Relaxed surfaces of Na3NiHfV3O12 (Ia-3)

Miller indices refer to the conventional cell with roughly a = 12.4 Å. A slab's termination, or an adsorbate's site, needn't be the most stable one. Unless it was free, the lattice is the bulk crystal's, which may come from another functional.

A (100) slab (8 Hf, 24 Na, 8 Ni, 96 O and 24 V atoms, net moment 16 μB), relaxed in r2SCAN with the first 92 atoms held:
160
Lattice="12.4922 0 0 0 12.4922 0 0 0 28.1944" pbc="T T F"
O 0.511 0.579 9.417
O 11.982 5.667 9.417
O 5.735 6.825 9.417
O 6.757 11.913 9.417
O 8.876 1.213 10.019
O 3.616 5.033 10.019
O 9.862 7.459 10.019
O 2.63 11.279 10.019
O 5.033 2.51 10.139
O 7.459 3.736 10.139
O 1.213 8.757 10.139
O 11.279 9.982 10.139
V 1.525 0 10.632
Na 4.725 0 10.632
V 7.771 0 10.632
Na 10.971 0 10.632
Hf 3.123 3.123 10.632
Hf 9.369 3.123 10.632
Na 1.521 6.246 10.632
V 4.722 6.246 10.632
Na 7.767 6.246 10.632
V 10.968 6.246 10.632
Hf 3.123 9.369 10.632
Hf 9.369 9.369 10.632
O 11.279 2.51 11.125
O 1.213 3.736 11.125
O 7.459 8.757 11.125
O 5.033 9.982 11.125
O 2.63 1.213 11.244
O 9.862 5.033 11.244
O 3.616 7.459 11.244
O 8.876 11.279 11.244
O 6.757 0.579 11.847
O 5.735 5.667 11.847
O 11.982 6.825 11.847
O 0.511 11.913 11.847
V 0 3.123 12.23
Na 6.246 3.123 12.234
Na 0 9.369 12.234
V 6.246 9.369 12.23
O 8.757 2.63 12.542
O 3.736 3.616 12.542
O 9.982 8.876 12.542
O 2.51 9.862 12.542
O 10.584 0.511 13.176
O 0.579 1.908 13.244
O 11.913 4.338 13.244
O 1.908 5.735 13.176
O 8.154 6.757 13.176
O 5.667 8.154 13.244
O 6.825 10.584 13.244
O 4.338 11.982 13.176
Ni 0 0 13.755
Ni 6.246 0 13.755
Na 3.123 1.521 13.755
V 9.369 1.525 13.755
V 3.123 4.722 13.755
Na 9.369 4.725 13.755
Ni 0 6.246 13.755
Ni 6.246 6.246 13.755
Na 3.123 7.767 13.755
V 9.369 7.771 13.755
V 3.123 10.968 13.755
Na 9.369 10.971 13.755
O 8.154 0.511 14.334
O 5.667 1.908 14.266
O 6.825 4.338 14.266
O 4.338 5.735 14.334
O 10.584 6.757 14.334
O 0.579 8.154 14.266
O 11.913 10.584 14.266
O 1.908 11.982 14.334
O 9.982 2.63 14.968
O 2.51 3.616 14.968
O 8.757 8.876 14.968
O 3.736 9.862 14.968
Na 0 3.123 15.276
V 6.246 3.123 15.28
V 0 9.369 15.28
Na 6.246 9.369 15.276
O 11.982 0.579 15.663
O 0.511 5.667 15.663
O 6.757 6.825 15.663
O 5.735 11.913 15.663
O 3.616 1.213 16.265
O 8.876 5.033 16.265
O 2.63 7.459 16.265
O 9.862 11.279 16.265
O 7.459 2.51 16.385
O 5.033 3.736 16.385
O 11.279 8.757 16.385
O 1.213 9.982 16.385
O 3.428 2.485 6.21
O 9.065 3.762 6.208
O 2.817 8.731 6.209
O 9.675 10.008 6.209
O 1.646 0.523 6.946
O 10.845 5.726 6.948
O 4.598 6.767 6.946
O 7.892 11.969 6.946
Na 9.066 1.634 7.321
Na 3.428 4.613 7.32
Na 9.673 7.88 7.321
Na 2.818 10.859 7.317
V 3.006 1.488 7.409
V 9.486 4.758 7.408
V 3.239 7.735 7.41
V 9.252 11.004 7.408
Ni 6.255 0.165 7.679
Ni 6.236 6.082 7.679
Ni 12.483 6.412 7.68
Ni 0.009 12.328 7.679
O 4.336 0.39 7.816
O 8.155 5.856 7.817
O 1.909 6.637 7.819
O 10.582 12.102 7.817
O 6.87 1.931 8.046
O 5.622 4.316 8.047
O 11.867 8.178 8.045
O 0.624 10.562 8.047
O 2.527 2.646 8.724
O 9.964 3.599 8.724
O 3.72 8.893 8.724
O 8.773 9.846 8.723
V 6.246 3.123 9.045
V 0 9.369 9.045
Na 0 3.126 9.1
Na 6.247 9.372 9.1
Hf 9.466 3.072 16.781
Hf 3.024 3.175 16.781
Hf 9.271 9.318 16.781
Hf 3.221 9.421 16.781
Na 1.476 0.016 16.901
V 4.706 0.021 16.899
V 7.787 6.225 16.899
Na 11.015 6.229 16.906
V 1.541 6.267 16.899
Na 4.77 6.262 16.905
Na 7.722 12.477 16.904
V 10.952 12.471 16.899
O 1.319 2.446 17.405
O 11.168 3.801 17.416
O 4.924 8.692 17.412
O 7.567 10.047 17.409
O 9.783 1.212 17.475
O 2.708 5.033 17.477
O 8.954 7.459 17.476
O 3.537 11.28 17.475
O 5.617 0.822 18.013
O 6.874 5.426 18.014
O 0.628 7.065 18.014
O 11.863 11.669 18.012
Na 6.246 3.125 18.366
Na 0 9.365 18.367
V -0.001 3.118 18.559
V 6.246 9.372 18.559
O 11.903 1.931 19.47
O 0.594 4.291 19.483
O 6.837 8.195 19.481
O 5.655 10.555 19.473

A (100) slab (8 Hf, 24 Na, 8 Ni, 96 O and 24 V atoms, net moment 16 μB), relaxed in r2SCAN with the first 48 atoms held:
160
Lattice="12.4922 0 0 0 12.4922 0 0 0 28.1944" pbc="T T F"
O 3.428 2.485 6.211
O 9.065 3.762 6.21
O 2.817 8.731 6.211
O 9.675 10.008 6.211
O 1.646 0.523 6.947
O 10.845 5.726 6.949
O 4.598 6.767 6.948
O 7.892 11.969 6.948
Na 9.066 1.634 7.323
Na 3.428 4.613 7.322
Na 9.673 7.88 7.323
Na 2.818 10.859 7.319
V 3.006 1.488 7.41
V 9.486 4.758 7.41
V 3.239 7.735 7.411
V 9.252 11.004 7.41
Ni 6.255 0.165 7.681
Ni 6.236 6.082 7.681
Ni 12.483 6.412 7.681
Ni 0.009 12.328 7.681
O 4.336 0.39 7.818
O 8.155 5.856 7.818
O 1.909 6.637 7.82
O 10.582 12.102 7.819
O 6.87 1.931 8.047
O 5.622 4.316 8.048
O 11.867 8.178 8.047
O 0.624 10.562 8.048
O 2.527 2.646 8.725
O 9.964 3.599 8.725
O 3.72 8.893 8.725
O 8.773 9.846 8.725
V 6.246 3.123 9.046
V 0 9.369 9.046
Na 0 3.126 9.101
Na 6.247 9.372 9.102
O 0.511 0.579 9.418
O 11.982 5.667 9.418
O 5.735 6.825 9.418
O 6.757 11.913 9.418
O 8.876 1.213 10.021
O 3.616 5.033 10.021
O 9.862 7.459 10.021
O 2.63 11.279 10.021
O 5.033 2.51 10.141
O 7.459 3.736 10.141
O 1.213 8.757 10.141
O 11.279 9.982 10.141
V 7.785 0.005 10.646
Hf 3.108 3.112 10.585
Hf 9.384 3.134 10.584
V 4.707 6.242 10.646
V 10.953 6.251 10.646
Hf 3.138 9.359 10.584
Hf 9.354 9.38 10.584
V 1.539 12.488 10.646
Na 10.971 0.01 10.679
Na 1.521 6.237 10.679
Na 7.767 6.256 10.679
Na 4.725 12.483 10.679
O 11.279 2.528 11.152
O 1.213 3.719 11.153
O 7.459 8.774 11.153
O 5.033 9.965 11.153
O 2.628 1.211 11.261
O 9.864 5.035 11.261
O 3.618 7.458 11.26
O 8.874 11.281 11.26
O 6.779 0.581 11.859
O 5.713 5.665 11.859
O 11.959 6.827 11.859
O 0.533 11.911 11.859
V 0 3.123 12.274
Na 6.246 3.123 12.278
Na 0 9.369 12.278
V 6.246 9.369 12.274
O 8.756 2.599 12.518
O 3.736 3.647 12.519
O 9.982 8.846 12.518
O 2.51 9.893 12.518
O 10.568 0.425 13.109
O 1.924 5.821 13.11
O 8.17 6.672 13.109
O 4.322 12.067 13.11
O 0.54 1.889 13.283
O 11.952 4.357 13.283
O 5.706 8.135 13.283
O 6.786 10.603 13.283
V 9.376 1.465 13.679
V 3.116 4.781 13.679
V 9.362 7.711 13.679
V 3.13 11.028 13.679
Ni 6.226 0.027 13.817
Na 3.096 1.556 13.757
Na 9.396 4.69 13.757
Ni 6.266 6.219 13.818
Ni 0.02 6.273 13.818
Na 3.15 7.802 13.757
Na 9.342 10.936 13.757
Ni 12.472 12.465 13.817
O 8.159 0.508 14.313
O 5.685 1.918 14.307
O 6.807 4.328 14.307
O 4.333 5.738 14.313
O 10.579 6.754 14.312
O 0.561 8.165 14.307
O 11.931 10.574 14.307
O 1.913 11.985 14.313
O 10.104 2.571 14.863
O 2.389 3.675 14.864
O 8.635 8.817 14.864
O 3.857 9.921 14.863
Na 0 3.124 15.344
Na 6.246 9.369 15.344
V 6.246 3.123 15.351
V 0 9.369 15.351
O 11.929 0.474 15.738
O 0.563 5.772 15.739
O 6.809 6.72 15.739
O 5.683 12.018 15.739
O 3.493 1.342 16.179
O 8.999 4.904 16.18
O 2.753 7.588 16.18
O 9.739 11.15 16.179
O 7.477 2.558 16.462
O 5.015 3.688 16.463
O 11.261 8.805 16.463
O 1.231 9.934 16.462
Hf 9.516 2.949 16.686
Hf 2.976 3.297 16.686
Hf 9.223 9.195 16.686
Hf 3.27 9.543 16.686
V 4.583 0.171 16.882
V 7.909 6.075 16.883
V 1.663 6.417 16.883
V 10.83 12.321 16.882
Na 1.377 0.108 17.063
Na 11.117 6.137 17.068
Na 4.87 6.355 17.067
Na 7.623 12.384 17.063
O 1.332 2.544 17.429
O 11.16 3.701 17.43
O 4.915 8.791 17.429
O 7.578 9.948 17.429
O 9.706 1.087 17.45
O 2.786 5.158 17.451
O 9.033 7.334 17.451
O 3.46 11.405 17.45
O 5.444 0.956 18.043
O 7.048 5.291 18.043
O 0.801 7.201 18.043
O 11.69 11.536 18.043
Na 6.246 3.123 18.452
Na 0 9.369 18.452
V 0 3.122 18.601
V 6.246 9.37 18.601
O 11.996 1.888 19.507
O 0.496 4.356 19.507
O 6.742 8.136 19.507
O 5.75 10.603 19.507

A (100) slab with OH added as an adsorbate (1 H, 8 Hf, 24 Na, 8 Ni, 97 O and 24 V atoms, net moment 15 μB), relaxed in r2SCAN with the first 44 atoms held:
162
Lattice="12.4922 0 0 0 12.4922 0 0 0 28.1944" pbc="T T F"
O 11.903 1.931 6.223
O 0.594 4.291 6.21
O 6.837 8.195 6.212
O 5.655 10.555 6.22
V -0.001 3.118 7.134
V 6.246 9.372 7.134
Na 6.246 3.125 7.326
Na 0 9.365 7.326
O 5.617 0.822 7.68
O 6.874 5.426 7.679
O 0.628 7.065 7.679
O 11.863 11.669 7.68
O 9.783 1.212 8.217
O 2.708 5.033 8.216
O 8.954 7.459 8.216
O 3.537 11.28 8.218
O 1.319 2.446 8.288
O 11.168 3.801 8.277
O 4.924 8.692 8.281
O 7.567 10.047 8.284
Na 1.476 0.016 8.792
V 4.706 0.021 8.794
V 7.787 6.225 8.794
Na 11.015 6.229 8.787
V 1.541 6.267 8.794
Na 4.77 6.262 8.788
Na 7.722 12.477 8.789
V 10.952 12.471 8.793
Hf 9.466 3.072 8.912
Hf 3.024 3.175 8.912
Hf 9.271 9.318 8.912
Hf 3.221 9.421 8.911
O 7.459 2.51 9.308
O 5.033 3.736 9.308
O 11.279 8.757 9.308
O 1.213 9.982 9.308
O 3.616 1.213 9.427
O 8.876 5.033 9.427
O 2.63 7.459 9.427
O 9.862 11.279 9.427
O 11.982 0.579 10.03
O 0.511 5.667 10.03
O 6.757 6.825 10.03
O 5.735 11.913 10.03
Na 0 3.121 10.384
V 6.246 3.123 10.404
V 0 9.37 10.404
Na 6.245 9.37 10.359
O 8.72 8.911 10.749
O 10.022 2.669 10.75
O 2.479 3.577 10.755
O 3.77 9.824 10.751
O 8.168 0.529 11.377
O 5.661 1.913 11.43
O 6.826 4.336 11.43
O 4.326 5.72 11.376
O 10.574 6.766 11.381
O 0.587 8.159 11.428
O 11.907 10.58 11.431
O 1.919 11.966 11.378
Ni 6.244 0.006 11.891
Na 3.15 1.514 11.932
Na 9.347 4.729 11.931
Ni 6.247 6.243 11.892
Ni 0.011 6.252 11.902
Na 3.096 7.761 11.935
Na 9.398 10.981 11.929
Ni 12.486 12.487 11.902
V 9.374 1.532 11.97
V 3.123 4.716 11.973
V 9.363 7.768 11.963
V 3.126 10.963 11.968
O 5.666 8.154 12.436
O 6.815 10.585 12.436
O 10.58 0.512 12.55
O 0.56 1.9 12.474
O 11.946 4.346 12.472
O 1.917 5.736 12.548
O 8.151 6.753 12.533
O 4.338 11.98 12.535
O 8.767 2.629 13.167
O 3.731 3.631 13.185
O 9.96 8.858 13.173
O 2.531 9.875 13.183
Na 6.248 3.124 13.432
Na 0.004 9.367 13.434
V 6.242 9.37 13.441
V 0.004 3.122 13.485
O 6.768 0.569 13.797
O 5.711 5.694 13.804
O 11.989 6.845 13.807
O 0.542 11.901 13.802
O 2.657 1.223 14.417
O 9.872 5.039 14.406
O 8.865 11.264 14.449
O 3.596 7.473 14.459
O 11.259 2.541 14.591
O 1.232 3.701 14.605
O 7.459 8.762 14.558
O 5.032 9.97 14.568
V 1.535 0.02 15.007
Na 10.945 0.033 14.99
Na 1.554 6.201 14.989
V 10.991 6.234 15.01
V 4.732 6.274 15.032
Na 7.791 6.274 14.961
Na 4.711 12.472 14.95
V 7.755 12.481 15.021
Hf 3.127 3.108 15.141
Hf 9.369 3.157 15.137
Hf 3.145 9.377 15.146
Hf 9.34 9.36 15.126
O 7.433 3.829 15.503
O 11.273 10.035 15.497
O 8.828 1.214 15.618
O 5.061 2.447 15.55
O 9.913 7.445 15.647
O 1.201 8.794 15.586
O 3.673 5.041 15.653
O 2.62 11.314 15.658
O 0.463 0.638 16.173
O 12.063 5.634 16.196
O 5.811 6.891 16.208
O 6.675 11.88 16.212
V 6.268 3.141 16.612
Na 6.246 9.375 16.578
V 12.468 9.472 16.62
Na 12.404 2.999 16.713
O 2.583 2.625 17.039
O 9.899 3.672 17.003
O 3.724 8.926 17.03
O 8.759 9.792 17.023
O 6.97 1.987 17.607
O 5.615 4.314 17.623
O 11.876 8.269 17.626
O 0.538 10.739 17.604
O 10.651 12.018 17.629
O 1.905 6.641 17.834
Ni 6.341 0.221 17.949
O 4.399 0.432 17.943
O 8.137 5.931 17.908
Ni 12.47 6.465 17.917
Ni 6.22 6.099 17.955
Ni 12.448 12.479 17.989
V 9.316 11.028 18.232
V 3.022 1.443 18.319
V 9.468 4.848 18.315
V 3.22 7.714 18.298
Na 3.45 4.582 18.439
Na 9.696 7.931 18.431
Na 2.749 10.801 18.427
Na 9.344 1.717 18.481
O 11.828 1.609 18.573
O 1.656 0.39 18.676
O 10.841 5.829 18.701
O 4.576 6.738 18.728
O 8.004 12.054 18.667
H 12.415 1.831 19.307
O 2.77 8.674 19.519
O 9.77 10.127 19.491
O 3.344 2.406 19.574
O 9.087 3.887 19.553

A (100) slab with O added as an adsorbate (8 Hf, 24 Na, 8 Ni, 97 O and 24 V atoms, net moment 14 μB), relaxed in r2SCAN with the first 44 atoms held:
161
Lattice="12.4922 0 0 0 12.4922 0 0 0 28.1944" pbc="T T F"
O 11.903 1.931 6.223
O 0.594 4.291 6.21
O 6.837 8.195 6.212
O 5.655 10.555 6.22
V -0.001 3.118 7.134
V 6.246 9.372 7.134
Na 6.246 3.125 7.326
Na 0 9.365 7.326
O 5.617 0.822 7.68
O 6.874 5.426 7.679
O 0.628 7.065 7.679
O 11.863 11.669 7.68
O 9.783 1.212 8.217
O 2.708 5.033 8.216
O 8.954 7.459 8.216
O 3.537 11.28 8.218
O 1.319 2.446 8.288
O 11.168 3.801 8.277
O 4.924 8.692 8.281
O 7.567 10.047 8.284
Na 1.476 0.016 8.792
V 4.706 0.021 8.794
V 7.787 6.225 8.794
Na 11.015 6.229 8.787
V 1.541 6.267 8.794
Na 4.77 6.262 8.788
Na 7.722 12.477 8.789
V 10.952 12.471 8.793
Hf 9.466 3.072 8.912
Hf 3.024 3.175 8.912
Hf 9.271 9.318 8.912
Hf 3.221 9.421 8.911
O 7.459 2.51 9.308
O 5.033 3.736 9.308
O 11.279 8.757 9.308
O 1.213 9.982 9.308
O 3.616 1.213 9.427
O 8.876 5.033 9.427
O 2.63 7.459 9.427
O 9.862 11.279 9.427
O 11.982 0.579 10.03
O 0.511 5.667 10.03
O 6.757 6.825 10.03
O 5.735 11.913 10.03
Na 0.001 3.124 10.384
V 6.246 3.122 10.404
V 0 9.369 10.404
Na 6.248 9.37 10.359
O 3.772 9.827 10.75
O 10.016 2.671 10.754
O 2.474 3.577 10.752
O 8.722 8.915 10.751
O 8.168 0.527 11.375
O 5.664 1.911 11.431
O 6.832 4.333 11.429
O 4.326 5.715 11.383
O 10.572 6.772 11.375
O 0.587 8.159 11.429
O 11.907 10.58 11.43
O 1.918 11.971 11.382
Ni 6.245 0.005 11.893
Na 3.145 1.518 11.937
Na 9.34 4.733 11.931
Ni 6.25 6.24 11.891
Ni 0.007 6.252 11.9
Na 3.095 7.756 11.929
Na 9.399 10.979 11.931
Ni 12.482 12.488 11.902
V 9.372 1.53 11.97
V 3.119 4.712 11.976
V 9.367 7.776 11.967
V 3.129 10.969 11.964
O 5.679 8.154 12.436
O 6.824 10.587 12.436
O 10.579 0.512 12.546
O 0.555 1.902 12.474
O 11.936 4.346 12.477
O 8.156 6.759 12.536
O 4.339 11.985 12.535
O 1.912 5.733 12.55
O 8.763 2.615 13.181
O 3.72 3.617 13.178
O 9.964 8.866 13.179
O 2.531 9.879 13.174
Na 6.24 3.123 13.434
V 6.251 9.371 13.441
Na 12.49 9.369 13.434
V 0.001 3.123 13.487
O 6.778 0.555 13.804
O 5.731 5.676 13.797
O 11.95 6.842 13.793
O 0.508 11.901 13.81
O 2.625 1.21 14.425
O 9.837 5.021 14.413
O 3.628 7.472 14.444
O 8.899 11.268 14.449
O 11.261 2.54 14.6
O 1.231 3.704 14.603
O 7.463 8.773 14.567
O 5.032 9.974 14.559
V 1.504 0.013 15.018
Na 10.941 0.045 14.99
Na 1.551 6.211 14.991
V 10.956 6.231 14.996
V 4.744 6.26 15.018
Na 7.787 6.268 14.953
Na 4.701 12.464 14.973
V 7.763 12.463 15.026
Hf 9.368 3.136 15.139
Hf 3.151 9.374 15.124
Hf 9.35 9.366 15.143
Hf 3.12 3.095 15.154
O 5.059 2.422 15.513
O 7.434 3.797 15.549
O 1.22 8.698 15.504
O 8.821 1.202 15.647
O 3.677 5.035 15.622
O 9.874 7.429 15.645
O 11.295 9.951 15.581
O 2.577 11.288 15.65
O 0.432 0.613 16.205
O 12.03 5.619 16.164
O 5.822 6.864 16.208
O 6.688 11.842 16.204
V 6.232 3.105 16.615
V 0.022 9.271 16.621
Na 6.251 9.365 16.574
Na 0.043 3.221 16.71
O 2.6 2.591 17.03
O 9.919 3.608 17.034
O 3.738 8.933 17.021
O 8.776 9.817 17.027
O 6.884 1.927 17.619
O 5.545 4.262 17.62
O 1.859 6.693 17.625
O 11.949 8.006 17.603
O 0.619 10.469 17.629
O 10.595 12.098 17.839
Ni 6.28 0.142 17.949
O 4.361 0.304 17.88
O 8.111 5.828 17.917
Ni 6.178 6.033 17.94
Ni 0.03 12.273 17.928
Ni 0.045 6.26 17.974
V 3.192 7.695 18.229
V 3.04 1.387 18.316
V 9.474 4.798 18.31
V 9.278 11.026 18.297
Na 9.745 7.931 18.441
Na 2.798 10.792 18.435
Na 9.046 1.669 18.464
O 0.679 4.709 18.49
Na 3.301 4.491 18.573
O 1.67 0.406 18.703
O 10.837 5.843 18.667
O 4.509 6.678 18.671
O 7.921 12 18.728
O 2.73 8.593 19.485
O 9.724 10.063 19.518
O 3.453 2.324 19.564
O 9.116 3.845 19.562

A (100) slab with O2H added as an adsorbate (1 H, 8 Hf, 24 Na, 8 Ni, 98 O and 24 V atoms, net moment 15 μB), relaxed in r2SCAN with the first 44 atoms held:
163
Lattice="12.4922 0 0 0 12.4922 0 0 0 28.1944" pbc="T T F"
O 11.903 1.931 6.223
O 0.594 4.291 6.21
O 6.837 8.195 6.212
O 5.655 10.555 6.22
V -0.001 3.118 7.134
V 6.246 9.372 7.134
Na 6.246 3.125 7.326
Na 0 9.365 7.326
O 5.617 0.822 7.68
O 6.874 5.426 7.679
O 0.628 7.065 7.679
O 11.863 11.669 7.68
O 9.783 1.212 8.217
O 2.708 5.033 8.216
O 8.954 7.459 8.216
O 3.537 11.28 8.218
O 1.319 2.446 8.288
O 11.168 3.801 8.277
O 4.924 8.692 8.281
O 7.567 10.047 8.284
Na 1.476 0.016 8.792
V 4.706 0.021 8.794
V 7.787 6.225 8.794
Na 11.015 6.229 8.787
V 1.541 6.267 8.794
Na 4.77 6.262 8.788
Na 7.722 12.477 8.789
V 10.952 12.471 8.793
Hf 9.466 3.072 8.912
Hf 3.024 3.175 8.912
Hf 9.271 9.318 8.912
Hf 3.221 9.421 8.911
O 7.459 2.51 9.308
O 5.033 3.736 9.308
O 11.279 8.757 9.308
O 1.213 9.982 9.308
O 3.616 1.213 9.427
O 8.876 5.033 9.427
O 2.63 7.459 9.427
O 9.862 11.279 9.427
O 11.982 0.579 10.03
O 0.511 5.667 10.03
O 6.757 6.825 10.03
O 5.735 11.913 10.03
Na 0 3.121 10.379
V 6.246 3.123 10.404
V 0 9.37 10.405
Na 6.246 9.37 10.36
O 10.022 2.669 10.75
O 2.48 3.578 10.755
O 8.722 8.91 10.75
O 3.768 9.824 10.752
O 8.169 0.529 11.379
O 5.662 1.912 11.43
O 6.828 4.335 11.431
O 4.328 5.72 11.375
O 10.576 6.766 11.383
O 0.587 8.159 11.429
O 11.908 10.58 11.432
O 1.919 11.966 11.379
Ni 6.244 0.006 11.892
Na 3.149 1.514 11.932
Na 9.348 4.729 11.933
Ni 6.249 6.242 11.894
Ni 0.013 6.252 11.9
Na 3.1 7.762 11.935
Na 9.398 10.979 11.931
Ni 12.486 12.487 11.9
V 9.376 1.532 11.97
V 3.125 4.717 11.972
V 9.364 7.768 11.965
V 3.126 10.964 11.969
O 5.667 8.153 12.437
O 6.814 10.585 12.437
O 10.582 0.511 12.549
O 0.565 1.899 12.469
O 11.947 4.344 12.467
O 1.919 5.737 12.547
O 8.153 6.751 12.536
O 4.337 11.982 12.537
O 8.772 2.627 13.17
O 3.733 3.632 13.184
O 9.962 8.856 13.176
O 2.528 9.877 13.184
Na 6.255 3.12 13.432
Na 0.001 9.365 13.436
V 6.241 9.369 13.443
V 0.009 3.123 13.479
O 6.77 0.568 13.799
O 5.714 5.692 13.806
O 11.991 6.837 13.808
O 0.541 11.906 13.805
O 2.651 1.224 14.427
O 9.877 5.034 14.416
O 8.868 11.261 14.446
O 3.598 7.474 14.457
O 11.268 2.54 14.588
O 1.236 3.705 14.599
O 7.46 8.763 14.557
O 5.029 9.969 14.57
V 1.526 0.023 15.015
Na 10.942 0.028 14.985
Na 1.558 6.205 14.983
V 10.996 6.229 15.016
V 4.734 6.276 15.032
Na 7.796 6.27 14.967
Na 4.71 12.469 14.956
V 7.758 12.476 15.02
Hf 3.131 3.111 15.141
Hf 9.379 3.149 15.142
Hf 3.141 9.377 15.148
Hf 9.342 9.359 15.132
O 5.065 2.45 15.547
O 7.443 3.823 15.509
O 11.271 10.038 15.51
O 8.833 1.207 15.621
O 9.92 7.442 15.647
O 1.198 8.781 15.581
O 3.674 5.045 15.655
O 2.61 11.313 15.66
O 0.447 0.641 16.179
O 12.072 5.628 16.202
O 5.814 6.892 16.208
O 6.68 11.873 16.21
V 6.272 3.137 16.612
Na 6.246 9.371 16.578
V 12.47 9.456 16.624
Na 12.463 3.069 16.683
O 2.579 2.639 17.037
O 9.917 3.649 17.009
O 3.72 8.925 17.03
O 8.743 9.779 17.023
O 6.965 1.977 17.607
O 5.621 4.312 17.621
O 11.871 8.256 17.63
O 0.553 10.711 17.609
O 10.616 11.995 17.682
O 1.907 6.641 17.848
Ni 6.336 0.208 17.947
O 4.405 0.431 17.914
O 8.143 5.92 17.885
Ni 12.471 6.456 17.928
Ni 6.226 6.098 17.952
Ni 12.437 12.453 17.973
V 3.041 1.45 18.31
V 9.468 4.835 18.31
V 3.224 7.715 18.302
V 9.284 11.001 18.257
Na 3.458 4.589 18.439
Na 9.691 7.913 18.436
Na 2.757 10.806 18.426
O 11.862 1.615 18.511
Na 9.261 1.699 18.488
O 1.683 0.415 18.691
O 10.839 5.814 18.705
O 4.584 6.739 18.725
O 7.97 12.029 18.693
O 9.061 3.88 19.543
O 2.784 8.678 19.525
O 9.725 10.08 19.507
O 3.368 2.41 19.571
O 12.056 1.625 19.903
H 0.541 1.592 19.961

A (100) slab with O2H added as an adsorbate (1 H, 8 Hf, 24 Na, 8 Ni, 98 O and 24 V atoms, net moment 15 μB), relaxed in r2SCAN with the first 44 atoms held:
163
Lattice="12.4922 0 0 0 12.4922 0 0 0 28.1944" pbc="T T F"
O 11.903 1.931 6.223
O 0.594 4.291 6.21
O 6.837 8.195 6.212
O 5.655 10.555 6.22
V -0.001 3.118 7.134
V 6.246 9.372 7.134
Na 6.246 3.125 7.326
Na 0 9.365 7.326
O 5.617 0.822 7.68
O 6.874 5.426 7.679
O 0.628 7.065 7.679
O 11.863 11.669 7.68
O 9.783 1.212 8.217
O 2.708 5.033 8.216
O 8.954 7.459 8.216
O 3.537 11.28 8.218
O 1.319 2.446 8.288
O 11.168 3.801 8.277
O 4.924 8.692 8.281
O 7.567 10.047 8.284
Na 1.476 0.016 8.792
V 4.706 0.021 8.794
V 7.787 6.225 8.794
Na 11.015 6.229 8.787
V 1.541 6.267 8.794
Na 4.77 6.262 8.788
Na 7.722 12.477 8.789
V 10.952 12.471 8.793
Hf 9.466 3.072 8.912
Hf 3.024 3.175 8.912
Hf 9.271 9.318 8.912
Hf 3.221 9.421 8.911
O 7.459 2.51 9.308
O 5.033 3.736 9.308
O 11.279 8.757 9.308
O 1.213 9.982 9.308
O 3.616 1.213 9.427
O 8.876 5.033 9.427
O 2.63 7.459 9.427
O 9.862 11.279 9.427
O 11.982 0.579 10.03
O 0.511 5.667 10.03
O 6.757 6.825 10.03
O 5.735 11.913 10.03
Na 0.001 3.123 10.359
V 6.247 3.125 10.405
V 0 9.37 10.404
Na 6.248 9.366 10.374
O 10.018 2.662 10.749
O 2.482 3.583 10.753
O 8.721 8.916 10.753
O 3.77 9.824 10.753
O 8.163 0.516 11.374
O 5.663 1.912 11.429
O 6.829 4.335 11.434
O 4.336 5.725 11.384
O 10.571 6.781 11.388
O 0.587 8.159 11.428
O 11.907 10.579 11.431
O 1.917 11.966 11.375
Ni 6.236 0.003 11.898
Na 3.145 1.517 11.931
Na 9.337 4.737 11.927
Ni 6.255 6.245 11.909
Ni 0.008 6.253 11.889
Na 3.106 7.764 11.938
Na 9.386 10.968 11.942
Ni 12.486 12.485 11.892
V 9.373 1.517 11.959
V 3.127 4.723 11.97
V 9.362 7.782 11.979
V 3.123 10.965 11.968
O 0.568 1.904 12.432
O 11.925 4.341 12.433
O 10.578 0.498 12.537
O 1.917 5.743 12.539
O 5.679 8.15 12.459
O 6.805 10.587 12.459
O 4.329 11.986 12.541
O 8.154 6.76 12.552
O 8.769 2.605 13.169
O 3.728 3.635 13.18
O 9.954 8.875 13.189
O 2.516 9.877 13.178
V 0 3.122 13.439
Na 6.238 3.126 13.432
Na 12.475 9.367 13.434
V 6.24 9.369 13.469
O 6.761 0.574 13.807
O 5.721 5.687 13.834
O 11.984 6.815 13.787
O 0.52 11.93 13.803
O 2.629 1.232 14.435
O 9.868 5.01 14.438
O 8.858 11.264 14.447
O 3.617 7.477 14.466
O 11.272 2.523 14.558
O 1.219 3.719 14.556
O 7.459 8.782 14.599
O 5.01 9.965 14.577
V 1.502 0.036 15.021
Na 10.934 0.018 14.967
Na 1.557 6.225 14.962
V 10.994 6.219 14.999
Na 7.8 6.26 15.034
Na 4.683 12.468 14.965
V 7.741 12.467 15.028
Hf 3.108 3.128 15.14
Hf 9.379 3.109 15.114
V 4.739 6.274 15.058
Hf 3.115 9.372 15.142
Hf 9.35 9.374 15.172
O 7.455 3.77 15.492
O 1.181 8.712 15.543
O 11.28 10.069 15.531
O 8.821 1.192 15.649
O 5.035 2.483 15.551
O 9.938 7.446 15.611
O 2.57 11.308 15.644
O 3.648 5.055 15.658
O 0.421 0.652 16.199
O 12.07 5.604 16.186
O 5.809 6.872 16.248
O 6.654 11.865 16.207
Na 0.011 3.117 16.563
V 6.252 3.166 16.602
Na 6.228 9.358 16.608
V 12.469 9.391 16.616
O 2.519 2.675 17.02
O 9.949 3.541 17.033
O 3.693 8.939 17.03
O 8.793 9.85 17.054
O 6.865 1.986 17.631
O 5.672 4.408 17.566
O 8.136 5.866 17.572
O 11.799 8.229 17.628
O 0.624 10.575 17.615
Ni 6.243 0.201 17.935
O 4.32 0.395 17.873
Ni 12.445 6.454 17.9
O 1.864 6.671 17.852
O 10.575 12.159 17.872
Ni 0.005 12.354 17.942
Ni 6.313 6.186 18.058
V 9.43 4.839 18.177
V 3.002 1.48 18.307
V 3.209 7.719 18.287
V 9.256 11.077 18.319
Na 9.02 1.691 18.408
Na 3.494 4.59 18.409
Na 2.783 10.84 18.465
O 10.774 5.811 18.628
O 4.557 6.7 18.635
O 1.633 0.514 18.729
Na 9.681 7.973 18.73
O 7.887 12.055 18.706
O 3.433 2.452 19.525
O 8.881 4.044 19.493
O 2.825 8.665 19.541
O 9.678 10.16 19.582
O 6.794 6.667 19.768
O 8.098 6.593 20.214
H 8.26 5.626 20.339
